Relaxed structures from a DFT study of these cases:
- the sublimation Ga2(C6H14NO)2(tBu)4(s) → Ga2(C6H14NO)2(tBu)4(g) (C6H14NO has SMILES CC(C)(C)NCC[O-]); molecular crystal, 2 formula units per primitive cell
- the sublimation 1/2 Ga2(C6H14NO)2(tBu)4(s) → GaC14H32NO(g) (C6H14NO has SMILES CC(C)(C)NCC[O-]); molecular crystal, 2 formula units per primitive cell
- solid Ga2(C6H14NO)2(tBu)4 (C6H14NO has SMILES CC(C)(C)NCC[O-]); molecular crystal, 2 formula units per primitive cell
- gaseous Ga2(C6H14NO)2(tBu)4 (C6H14NO has SMILES CC(C)(C)NCC[O-]); 2 formula units per primitive cell
- gaseous GaC14H32NO, the monomer of Ga2(C6H14NO)2(tBu)4 (C6H14NO has SMILES CC(C)(C)NCC[O-]); 2 formula units per primitive cell

They can include metastable forms, forms that only their symmetry keeps from distorting, and reference structures, such as a clean host or a free molecule. Many lattices were held, and may come from another functional.

The crystal (GaC14H32NO), relaxed in rev-vdW-DF2 with the lattice free:
{"group": "P2_1/c", "cell": {"a": 11.212, "b": 17.102, "c": 8.838, "beta": 98.98}, "sites": [["C", "4e", 0.0336, 0.612, 0.115], ["C", "4e", 0.0726, 0.7418, 0.0029], ["C", "4e", 0.1255, 0.6606, 0.0436], ["C", "4e", 0.1535, 0.1142, 0.9846], ["C", "4e", 0.1538, 0.6204, 0.8978], ["C", "4e", 0.1834, 0.5262, 0.5485], ["C", "4e", 0.2467, 0.0534, 0.0545], ["C", "4e", 0.2864, 0.1206, 0.6414], ["C", "4e", 0.2904, 0.0761, 0.2218], ["C", "4e", 0.3088, 0.6045, 0.2066], ["C", "4e", 0.3908, 0.6217, 0.3571], ["C", "4e", 0.4031, 0.1233, 0.7581], ["C", "4e", 0.4214, 0.2073, 0.8181], ["C", "4e", 0.4912, 0.6008, 0.8233], ["Ga", "4e", 0.3893, 0.0525, 0.9388], ["H", "4e", 0.0118, 0.2371, 0.5794], ["H", "4e", 0.0155, 0.6393, 0.222], ["H", "4e", 0.0519, 0.1083, 0.4651], ["H", "4e", 0.0527, 0.7281, 0.6063], ["H", "4e", 0.0645, 0.5515, 0.1404], ["H", "4e", 0.0709, 0.6129, 0.8138], ["H", "4e", 0.0788, 0.1168, 0.053], ["H", "4e", 0.1051, 0.5229, 0.6109], ["H", "4e", 0.1128, 0.0991, 0.8664], ["H", "4e", 0.1361, 0.7221, 0.4489], ["H", "4e", 0.148, 0.5446, 0.4303], ["H", "4e", 0.1915, 0.1737, 0.9835], ["H", "4e", 0.1935, 0.5619, 0.9222], ["H", "4e", 0.2075, 0.1412, 0.6903], ["H", "4e", 0.2127, 0.0769, 0.2857], ["H", "4e", 0.2174, 0.656, 0.8434], ["H", "4e", 0.2428, 0.5731, 0.6026], ["H", "4e", 0.2482, 0.556, 0.2264], ["H", "4e", 0.2665, 0.0614, 0.5944], ["H", "4e", 0.2873, 0.7151, 0.1183], ["H", "4e", 0.2954, 0.1592, 0.5428], ["H", "4e", 0.3305, 0.1352, 0.2317], ["H", "4e", 0.3348, 0.6438, 0.4407], ["H", "4e", 0.3489, 0.2269, 0.8806], ["H", "4e", 0.3579, 0.0352, 0.2805], ["H", "4e", 0.3646, 0.5835, 0.1211], ["H", "4e", 0.4042, 0.6015, 0.7456], ["H", "4e", 0.4211, 0.2478, 0.7199], ["H", "4e", 0.4556, 0.6683, 0.3394], ["H", "4e", 0.4838, 0.6428, 0.9174], ["H", "4e", 0.4916, 0.7152, 0.6056], ["H", "4e", 0.4968, 0.0421, 0.625], ["N", "4e", 0.235, 0.6732, 0.159], ["O", "4e", 0.4568, 0.5536, 0.4138]]}

A free molecule (28 C, 2 Ga, 64 H, 2 N and 2 O atoms), relaxed in rev-vdW-DF2:
98
pbc="F F F"
H -4.075 2.275 -1.784
H 3.288 -2.019 3.519
H -2.331 4.912 -1.223
H -4.045 4.672 -0.784
H -3.577 5.977 -1.905
H -1.537 4.377 -3.591
H -2.669 3.64 -4.761
H -2.824 5.363 -4.31
H -5.701 3.774 -2.519
H -5.134 3.396 -4.168
H -5.234 5.096 -3.616
H 2.735 -4.744 0.982
H 4.447 -4.234 1.006
H 3.942 -5.763 1.785
H 1.344 -4.602 3.125
H 2.111 -4.088 4.652
H 2.505 -5.673 3.938
H 5.564 -3.598 3.198
H 4.607 -3.512 4.703
H 4.98 -5.096 3.982
H -3.268 -3.607 -0.758
H -2.049 -3.261 -2.006
H -3.003 -1.934 -1.297
H -2.934 -2.9 1.626
H -2.607 -1.219 1.141
H -1.432 -2.097 2.149
H -1.652 -4.789 0.7
H -0.101 -4.062 1.169
H -0.375 -4.569 -0.518
H 1.521 -1.183 -4.218
H 0.927 0.089 -3.118
H -0.182 -1.174 -3.704
H 3.349 -1.846 -2.667
H 2.895 -0.615 -1.467
H 3.026 -2.322 -0.984
H 0.042 -3.596 -2.883
H 1.389 -4.041 -1.804
H 1.717 -3.546 -3.479
H 3.41 3.5 0.408
H 2.357 3.076 1.777
H 3.16 1.792 0.835
H 2.73 2.98 -1.965
H 2.402 1.278 -1.562
H 1.14 2.265 -2.331
H 1.669 4.825 -0.762
H 0.03 4.193 -1.026
H 0.585 4.575 0.624
H -1.394 1.076 4.162
H -0.885 -0.163 2.983
H 0.296 1.01 3.611
H 0.201 3.475 2.9
H -1.162 4.049 1.904
H -1.45 3.48 3.564
H -3.21 1.922 2.707
H -2.855 0.726 1.441
H -2.905 2.462 1.04
H -1.243 2.448 -2.583
H -1.796 2.746 -0.916
H 1.057 -2.328 2.56
H 1.883 -2.801 1.055
H -2.047 0.145 -2.515
H -2.894 0.433 -0.968
H 2.12 -0.061 2.406
H 2.948 -0.565 0.906
N -3.33 2.561 -2.429
N 3.216 -2.539 2.639
O -0.807 0.371 -0.866
O 0.863 -0.368 0.79
C -3.362 4.938 -1.609
C -2.584 4.358 -3.931
C -4.99 4.068 -3.309
C 3.652 -4.719 1.592
C 2.282 -4.621 3.702
C 4.726 -4.052 3.748
C -2.489 -2.881 -1.069
C -2.135 -2.199 1.307
C -0.848 -4.104 0.36
C 0.849 -0.981 -3.359
C 2.697 -1.647 -1.793
C 1.076 -3.343 -2.598
C 2.655 2.768 0.76
C 1.954 2.282 -1.588
C 0.895 4.152 -0.343
C -0.749 0.886 3.28
C -0.857 3.294 2.646
C -2.593 1.73 1.805
C -2.04 2.204 -1.863
C 1.98 -2.174 1.959
C -2.002 0.71 -1.568
C 2.041 -0.718 1.518
C -3.547 3.979 -2.8
C 3.441 -3.976 2.918
C -1.445 -2.725 0.049
C 1.23 -1.877 -2.173
C 1.465 2.733 -0.212
C -1.106 1.863 2.151
Ga -0.021 -1.45 -0.631
Ga 0.081 1.458 0.55

A free molecule (28 C, 2 Ga, 64 H, 2 N and 2 O atoms), relaxed in rev-vdW-DF2:
98
pbc="F F F"
H -3.102 2.344 0.337
H 2.797 -0.941 -3.407
H -1.024 4.885 1.826
H -2.105 4.516 3.2
H -2.36 5.993 2.248
H -1.898 4.827 -0.543
H -3.566 4.292 -0.882
H -3.285 5.88 -0.127
H -4.54 3.795 2.744
H -5.13 3.725 1.06
H -4.788 5.296 1.831
H 3.68 -1.646 -5.425
H 5.116 -2.032 -4.436
H 4.413 -3.265 -5.526
H 1.414 -2.692 -4.839
H 1.295 -3.861 -3.495
H 2.162 -4.305 -4.981
H 4.919 -3.613 -2.462
H 3.365 -4.413 -2.095
H 4.253 -4.854 -3.565
H 0.441 -3.782 -0.252
H -0.858 -4.728 0.513
H -0.137 -3.348 1.37
H -2.286 -4.445 -1.464
H -1.053 -3.47 -2.296
H -2.712 -2.845 -2.113
H -3.166 -3.817 0.769
H -3.584 -2.175 0.227
H -2.548 -2.407 1.66
H -1.292 2.238 -2.903
H 0.208 1.655 -2.147
H -1.166 2.133 -1.122
H -1.324 0.167 -4.315
H 0.142 -0.455 -3.527
H -1.328 -1.46 -3.592
H -3.331 0.858 -2.999
H -3.367 0.734 -1.226
H -3.429 -0.74 -2.221
H 3.499 1.493 0.587
H 3.717 2.986 1.523
H 3.618 1.423 2.365
H 1.673 4.004 0.409
H 1.469 2.51 -0.535
H 0.107 3.136 0.426
H 1.864 3.999 2.837
H 0.306 3.173 3.04
H 1.772 2.51 3.806
H 2.463 -2.696 3.518
H 1.841 -2.507 1.855
H 3.174 -1.479 2.431
H 2.776 0.312 4.201
H 1.154 0.535 4.905
H 2.083 -0.942 5.254
H 0.195 -2.422 4.475
H -0.612 -2.117 2.917
H -0.747 -0.932 4.238
H -1.58 2.252 2.846
H -3.337 1.987 2.878
H 2.358 -2.753 -1.124
H 1.043 -2.053 -2.094
H -3.122 0.174 1.201
H -2.311 -0.135 2.753
H 3.05 -0.585 -0.31
H 2.058 0.271 -1.523
N -2.517 2.799 1.046
N 3.054 -1.744 -2.824
O -1.061 0.215 1.118
O 1.004 -0.646 0.035
C -2.064 4.935 2.182
C -2.931 4.839 -0.164
C -4.446 4.252 1.747
C 4.176 -2.438 -4.84
C 1.959 -3.475 -4.285
C 3.994 -4.013 -2.905
C -0.458 -3.702 0.381
C -1.913 -3.411 -1.608
C -2.769 -2.788 0.651
C -0.89 1.633 -2.063
C -0.959 -0.432 -3.455
C -2.969 0.258 -2.139
C 3.208 2.001 1.52
C 1.2 3 0.413
C 1.385 3 2.9
C 2.223 -1.956 2.728
C 1.839 -0.206 4.461
C -0.059 -1.634 3.736
C -2.438 1.942 2.222
C 2.09 -1.884 -1.745
C -2.267 0.48 1.834
C 2.103 -0.631 -0.876
C -2.999 4.189 1.223
C 3.271 -2.919 -3.701
C -1.526 -2.806 -0.25
C -1.432 0.206 -2.142
C 1.687 2.203 1.623
C 1.214 -0.927 3.259
Ga -0.878 -0.899 -0.535
Ga 0.832 0.373 1.747

A free molecule (14 C, 1 Ga, 32 H, 1 N and 1 O atoms), relaxed in rev-vdW-DF2:
49
pbc="F F F"
H -2.465 -0.396 1.974
H -0.235 -2.733 1.561
H -0.646 -1.936 3.105
H -0.901 -3.689 2.902
H -2.104 -3.588 0.032
H -3.809 -3.325 0.49
H -2.807 -4.518 1.37
H -3.092 -1.677 3.802
H -4.388 -2.271 2.726
H -3.331 -3.428 3.591
H 3.536 1.653 -3.842
H 3.692 1.109 -2.156
H 3.185 2.781 -2.512
H 1.235 2.111 -4.854
H 0.874 3.245 -3.53
H -0.239 1.894 -3.867
H 1.968 -0.247 -4.393
H 0.501 -0.531 -3.418
H 2.115 -0.863 -2.731
H 2.828 3.065 1.698
H 1.726 3.778 0.497
H 3.148 2.845 -0.038
H 0.949 1.913 2.836
H -0.24 2.558 1.678
H -0.137 0.802 1.971
H 3.232 0.293 0.313
H 1.883 -0.539 1.132
H 2.938 0.564 2.046
H -2.97 0.591 -0.859
H -2.011 1.327 0.447
H -1.764 -1.52 -0.661
H -0.558 -0.791 0.423
O -1.029 1.005 -1.38
N -2.533 -1.118 1.249
Ga 0.746 1.313 -1.078
C -0.959 -2.715 2.39
C -2.801 -3.532 0.881
C -3.36 -2.459 3.071
C 3.084 1.731 -2.833
C 0.822 2.184 -3.828
C 1.542 -0.173 -3.373
C 2.346 2.892 0.715
C 0.455 1.723 1.861
C 2.438 0.412 1.069
C -1.968 0.607 -0.396
C -1.643 -0.784 0.151
C -2.391 -2.446 1.885
C 1.621 1.281 -2.881
C 1.516 1.601 0.764

A free molecule (14 C, 1 Ga, 32 H, 1 N and 1 O atoms), relaxed in rev-vdW-DF2:
49
pbc="F F F"
H 1.844 -0.628 -0.544
H 0.503 -1.614 -2.326
H -0.827 -0.465 -2.011
H -0.065 -0.536 -3.622
H 2.879 -0.747 -2.681
H 3.212 1.009 -2.633
H 2.276 0.316 -3.974
H 0.32 1.929 -3.473
H -0.313 2.057 -1.815
H 1.326 2.65 -2.2
H -1.474 -3.781 0.602
H -1.343 -2.585 -0.709
H -2.398 -2.263 0.688
H 0.376 -1.786 3.217
H -0.442 -3.341 2.878
H -1.39 -1.84 3.008
H 1.029 -3.8 0.966
H 1.927 -2.288 1.217
H 1.22 -2.672 -0.385
H -1.921 0.956 3.034
H -2.944 -0.197 2.135
H -3.431 1.51 2.266
H -2.258 3.305 1.058
H -0.688 2.823 1.767
H -0.862 2.989 0.005
H -2.291 1.254 -1.303
H -3.658 1.598 -0.225
H -3.086 -0.075 -0.425
H 2.947 -0.061 1.582
H 2.906 1.658 2.056
H 1.771 2.266 -0.041
H 3.257 1.33 -0.422
O 1.064 0.72 2.063
N 1.381 0.286 -0.644
Ga -0.193 -0.033 0.871
C 0.128 -0.6 -2.54
C 2.458 0.251 -2.891
C 0.59 1.86 -2.408
C -1.429 -2.694 0.385
C -0.438 -2.257 2.642
C 1.05 -2.722 0.706
C -2.559 0.836 2.142
C -1.373 2.651 0.922
C -2.75 0.972 -0.341
C 2.34 0.877 1.511
C 2.252 1.281 0.036
C 1.146 0.465 -2.122
C -0.258 -2.046 1.13
C -1.807 1.184 0.845
